Relaxed point defects in CuSi2P3 (Cc)

Each is one defect in a periodic cell, named by the atoms that it adds and removes. Nearby atoms may have rearranged, and its site needn't be the most stable one. Unless it was free, the lattice is the bulk crystal's, which may come from another functional.

B in place of one Si atom (BCu8P24Si15, charge -1), loosely relaxed in r2SCAN:
48
Lattice="-5.2776 -5.5522 6.0395 5.2776 -5.5522 -6.0395 7.488 -5.5522 6.0381" pbc="T T T"
Si 7.479 -8.287 -3.049
Cu 4.278 -6.465 -3.029
P 4.236 -10.186 -0.765
P 10.658 -10.191 -0.755
P 1.056 -4.639 -0.762
P 1.037 -8.315 -0.744
P 7.429 -8.298 -0.748
P 4.185 -6.492 -0.749
Si 6.292 -6.432 -0.071
Cu 6.379 -10.147 -0.013
Si 3.199 -8.332 0.04
Cu 3.193 -4.6 0.002
Si 0.028 -2.745 -0.025
Cu 0.012 -10.152 0.083
P 6.359 -10.188 2.249
P 6.393 -6.482 2.232
P 9.619 -12.015 2.258
P 3.108 -11.843 2.329
P 3.094 -8.53 2.341
P 9.631 -8.373 2.275
P 0.021 -6.469 2.256
P 3.164 -4.622 2.269
P 0.002 -2.796 2.276
P 0.202 -10.195 2.352
Cu 5.29 -12.053 2.974
B 2.067 -10.183 3.021
Si 8.441 -10.182 2.991
Si -0.937 -8.396 3.01
Si 5.311 -8.371 2.976
Cu 2.171 -6.55 2.992
Si -1.152 -4.634 2.987
Si 5.254 -4.632 2.989
P 2.154 -10.189 5.067
P 5.305 -12.013 5.251
P -1.046 -8.287 5.319
P 5.338 -8.304 5.282
P -4.263 -6.457 5.273
P 2.121 -6.463 5.265
Si 4.337 -13.857 6.011
Si 7.381 -12.03 6.015
Cu 4.24 -10.145 5.985
Si 1.156 -8.34 5.961
Si 4.198 -6.467 6.013
Si -2.198 -6.44 6.078
P 4.255 -10.193 8.262
P 1.105 -8.344 8.28
Cu 3.261 -12.087 9.042
Si 3.286 -8.347 9.028
